Relaxed crystal structures

SrBC2 (P21/c), relaxed in r2SCAN+rVV10:
{"group": "P2_1/c", "cell": {"a": 7.635, "b": 5.324, "c": 5.373, "beta": 94.79}, "sites": [["Sr", "4e", 0.2317, 0.0004, 0.4678], ["B", "4e", 0.4993, 0.6387, 0.3603], ["C", "4e", 0.0522, 0.5071, 0.4158], ["C", "4e", 0.4984, 0.6608, 0.6575]]}

Sr2BC5 (C2), relaxed in r2SCAN+rVV10:
{"group": "C2", "cell": {"a": 7.938, "b": 4.449, "c": 14.865, "beta": 96.64}, "sites": [["Sr", "4c", 0.0335, 0, 0.1627], ["Sr", "4c", 0.3439, 0.0012, 0.3874], ["B", "4c", 0.1681, 0.8023, 0], ["C", "2a", 0, 0.3057, 0], ["C", "2a", 0, 0.6286, 0], ["C", "4c", 0.1593, 0.1457, 0], ["C", "4c", 0.62, 0.0009, 0.291], ["C", "4c", 0.7494, 0.0007, 0.2497], ["C", "4c", 0.9349, 0.001, 0.5204]]}

SrBC2 (Pnma), relaxed in r2SCAN+rVV10:
{"group": "Pnma", "cell": {"a": 5.372, "b": 15.215, "c": 5.324}, "sites": [["Sr", "8d", 0.4403, 0.1158, 0.0002], ["B", "4c", 0.3007, 0.25, 0.6386], ["B", "4c", 0.58, 0.25, 0.3612], ["C", "4c", 0.5981, 0.25, 0.6606], ["C", "4c", 0.2826, 0.25, 0.3391], ["C", "8d", 0.4097, 0.0261, 0.5074]]}

SrBC2 (C2/m), relaxed in r2SCAN+rVV10:
{"group": "C2/m", "cell": {"a": 7.596, "b": 7.49, "c": 7.724, "beta": 95.4}, "sites": [["Sr", "8j", 0.2241, 0.2497, 0.2341], ["B", "4i", 0.1396, 0, 0.5008], ["B", "4h", 0, 0.3615, 0.5], ["C", "4i", 0.3405, 0, 0.5022], ["C", "4h", 0, 0.1592, 0.5], ["C", "4i", 0.051, 0, 0.9404], ["C", "4i", 0.5474, 0, 0.9376]]}
